Relaxed surfaces of La2Hf3N6 (C2/m)

Miller indices refer to the conventional cell with roughly a = 5.7 Å, b = 9.9 Å, c = 6.0 Å, beta = 108.5°. A slab's termination, or an adsorbate's site, needn't be the most stable one. Unless it was free, the lattice is the bulk crystal's, which may come from another functional.

A (131) slab (15 Hf, 10 La and 30 N atoms), relaxed in r2SCAN:
55
Lattice="7.7357 0 0 3.5642 8.9412 0 0 0 25.6584" pbc="T T F"
La 3.859 1.163 7.796
N 6.326 7.479 7.843
La 8.857 6.755 7.859
N 1.328 1.425 8.116
N 6.199 0.224 8.163
Hf 7.1 2.458 8.191
N 5.059 3.209 8.19
N 7.61 4.591 8.176
Hf 5.598 5.381 8.226
N 3.606 6.317 8.284
Hf 4.394 8.31 8.256
N 6.993 2.373 10.2
N 5.529 5.277 10.299
N 4.125 8.367 10.331
Hf 6.165 0.178 10.353
Hf 4.886 3.203 10.441
Hf 3.492 6.165 10.408
N 4.221 1.185 10.477
La 1.745 1.743 10.459
La 8.056 4.757 10.5
N 9.205 6.962 10.48
N 2.777 4.049 10.721
N 6.205 0.12 12.579
N 3.548 6.231 12.631
N 4.839 3.261 12.674
Hf 4.228 1.06 12.798
Hf 9.167 7.036 12.829
La 4.603 8.527 12.769
Hf 2.807 4.072 12.861
La 5.996 5.546 12.889
N 2.196 1.87 12.985
N 7.051 7.842 13.027
N 8.565 5.012 13.079
N 4.257 1.083 14.937
La 6.714 0.375 15.158
Hf 2.149 1.929 15.218
La 5.289 3.388 15.199
N 2.814 3.947 15.181
N 9.129 7.111 15.179
Hf 8.605 4.954 15.305
N 6.473 5.706 15.328
Hf 7.107 7.908 15.251
N 5.07 8.796 15.359
N 7.777 2.759 15.459
Hf 6.205 5.763 17.402
N 6.993 7.756 17.375
Hf 5.001 8.691 17.433
N 7.16 0.541 17.482
N 1.976 1.923 17.468
Hf 7.67 2.674 17.468
N 5.706 3.707 17.542
N 8.571 4.908 17.496
N 4.273 6.594 17.816
La 9.477 7.318 17.8
La 3.175 3.969 17.862

A (10-1) slab (15 Hf, 10 La and 30 N atoms), relaxed in r2SCAN:
55
Lattice="7.019 0 0 0 9.8252 0 0 0 25.743" pbc="T T F"
N 1.961 0 7.859
La 6.918 1.836 7.855
La 6.918 7.99 7.855
N 1.994 3.165 8.183
N 4.907 3.191 8.247
Hf 3.516 4.913 8.195
N 4.907 6.635 8.247
N 1.994 6.66 8.183
N 5.078 0 8.256
Hf 3.38 1.588 8.31
Hf 3.38 8.238 8.31
N 3.564 4.913 10.203
Hf 5.219 0 10.415
N 3.561 1.67 10.385
Hf 5.074 3.298 10.447
Hf 5.074 6.528 10.447
N 3.561 8.155 10.385
N 6.577 1.734 10.504
La 1.514 3.277 10.5
La 1.514 6.548 10.5
N 6.577 8.092 10.504
N 6.549 4.913 10.739
N 5.13 0 12.569
N 5.106 3.174 12.734
N 5.106 6.651 12.734
La 3.091 1.62 12.871
Hf 6.6 1.613 12.871
Hf 6.6 4.913 12.871
La 3.091 8.206 12.871
Hf 6.6 8.213 12.871
N 1.076 3.174 13.009
N 1.076 6.651 13.009
N 1.051 0 13.174
N 6.651 4.913 15.004
N 6.623 1.734 15.239
La 4.668 3.277 15.243
La 4.668 6.548 15.243
N 6.623 8.092 15.239
Hf 0.962 0 15.328
Hf 1.108 3.298 15.296
Hf 1.108 6.528 15.296
N 2.621 1.67 15.358
N 2.621 8.155 15.358
N 2.617 4.913 15.54
Hf 2.801 1.588 17.433
Hf 2.801 8.238 17.433
N 1.104 0 17.487
N 1.274 3.191 17.496
Hf 2.665 4.913 17.548
N 1.274 6.635 17.496
N 4.187 3.165 17.56
N 4.187 6.66 17.56
N 4.22 0 17.884
La 6.282 1.836 17.888
La 6.282 7.99 17.888
